Relaxed structures: Al0.0625Ga0.9375As/Al0.9375Ga0.0625As on GaAs(001)

Each layer is strained to the substrate's lattice, and an alloy is one quasirandom cell.

A superlattice of the two layers (Al25As48Ga23), relaxed in r2SCAN:
96
Lattice="7.9917 0 0 0 7.9917 0 0 0 33.9938" pbc="T T T"
Al 0 0 0.699
Ga 3.996 0 0.704
Ga 0 3.996 0.7
Ga 3.996 3.996 0.701
As 1.996 0 2.115
As 5.996 0 2.115
As 1.998 3.996 2.116
As 5.994 3.996 2.116
Ga 2 1.998 3.531
Ga 5.992 1.998 3.531
Ga 2 5.994 3.531
Ga 5.992 5.994 3.531
As 0 1.998 4.944
As 3.996 1.999 4.946
As 0 5.994 4.944
As 3.996 5.993 4.946
Ga 0 0 6.358
Ga 3.996 0 6.359
Ga 0 3.996 6.358
Ga 3.996 3.996 6.359
As 1.998 0 7.772
As 5.994 0 7.772
As 1.999 3.996 7.771
As 5.993 3.996 7.771
Ga 1.998 1.999 9.185
Ga 5.994 1.999 9.185
Ga 1.998 5.992 9.185
Ga 5.994 5.992 9.185
As 0 1.996 10.6
As 3.996 1.998 10.6
As 0 5.996 10.6
As 3.996 5.994 10.6
Al 0 0 12.012
Ga 3.996 0 12.016
Ga 0 3.996 12.009
Ga 3.996 3.996 12.013
As 1.996 0 13.425
As 5.996 0 13.425
As 1.998 3.996 13.425
As 5.994 3.996 13.425
Ga 1.999 1.998 14.84
Ga 5.992 1.998 14.84
Ga 1.999 5.994 14.84
Ga 5.992 5.994 14.84
As 0 1.998 16.259
As 3.996 1.999 16.26
As 0 5.994 16.259
As 3.996 5.993 16.26
Al 0 0 17.672
Al 3.996 0 17.672
Al 0 3.996 17.672
Al 3.996 3.996 17.673
As 1.998 0 19.09
As 5.994 0 19.09
As 1.998 3.996 19.09
As 5.994 3.996 19.09
Al 1.998 1.998 20.51
Al 5.994 1.998 20.509
Al 1.998 5.994 20.508
Al 5.994 5.994 20.509
As 3.997 1.998 21.929
As 7.991 1.998 21.929
As 0 5.994 21.927
As 3.996 5.994 21.927
Al 0.001 3.997 23.347
Al 3.995 3.997 23.347
Al 0.001 7.99 23.346
Al 3.995 7.99 23.347
As 1.998 0 24.765
As 5.994 0.003 24.763
As 1.998 3.996 24.765
As 5.994 3.993 24.764
Al 1.998 1.998 26.184
Al 5.994 1.998 26.187
Al 1.998 5.994 26.181
Ga 5.994 5.994 26.185
As 0 1.998 27.603
As 3.995 1.998 27.603
As 0.004 5.994 27.605
As 3.992 5.994 27.605
Al 3.997 0.001 29.022
Al 7.99 0.001 29.022
Al 3.997 3.995 29.021
Al 7.99 3.995 29.022
As 5.994 0 30.443
As 1.999 3.997 30.439
As 5.993 3.996 30.441
As 1.998 7.991 30.441
Al 1.997 1.999 31.858
Al 5.994 1.999 31.86
Al 1.997 5.992 31.86
Al 5.994 5.992 31.86
As 0 1.996 33.275
As 3.996 1.998 33.274
As 0 5.996 33.275
As 3.996 5.994 33.274
